Relaxed surfaces of NiB (Cmcm)

Miller indices refer to the conventional cell with roughly a = 2.9 Å, b = 7.3 Å, c = 3.0 Å. A slab's termination, or an adsorbate's site, needn't be the most stable one. Unless it was free, the lattice is the bulk crystal's, which may come from another functional.

A (111) slab with CO added as an adsorbate (B24CNi24O), relaxed in r2SCAN with the first 24 atoms held:
50
Lattice="-5.0157 4.0156 0 -6.7868 -4.0156 0 0 0 20.7071" pbc="T T F"
B -10.798 -0.214 5.808
B -6.864 -0.214 5.808
B -2.93 -0.214 5.808
Ni -5.837 -2.151 5.988
Ni -6.919 1.865 5.988
Ni -2.984 1.865 5.988
B -7.825 -1.601 6.283
B -3.891 -1.601 6.283
Ni -8.88 0.243 6.283
Ni -4.946 0.243 6.283
Ni -1.012 0.243 6.283
B -4.972 2.415 6.283
B -6.901 -2.431 7.676
B -7.982 1.585 7.676
B -4.048 1.585 7.676
Ni -10.82 -0.294 7.918
Ni -6.886 -0.294 7.918
Ni -2.951 -0.294 7.918
Ni -8.857 -1.906 8.346
Ni -4.923 -1.906 8.346
Ni -6.004 2.11 8.346
B -8.873 0.236 8.455
B -4.939 0.236 8.455
B -1.005 0.236 8.455
B -7.942 -0.602 9.747
B -5.094 3.416 9.747
B -4.024 -0.606 9.751
Ni -7.959 1.543 9.85
Ni -4.029 1.543 9.859
Ni -6.878 -2.48 9.962
Ni -9.932 -0.07 10.28
Ni -6.004 -0.074 10.297
Ni -2.074 -0.074 10.267
B -8.856 -1.952 10.522
B -4.906 -1.948 10.549
B -5.989 2.067 10.515
B -7.944 -2.788 11.898
Ni -7.951 -0.589 11.894
Ni -4.01 -0.588 11.9
B -9 1.243 11.883
B -5.063 1.26 11.931
Ni -5.088 3.399 11.904
Ni -7.065 1.809 12.207
Ni -3.123 1.796 12.222
Ni -5.977 -2.21 12.412
B -9.937 -0.176 12.379
B -6.041 -0.089 12.371
B -2.099 -0.138 12.396
C -6.186 -2.23 14.177
O -6.325 -2.25 15.305
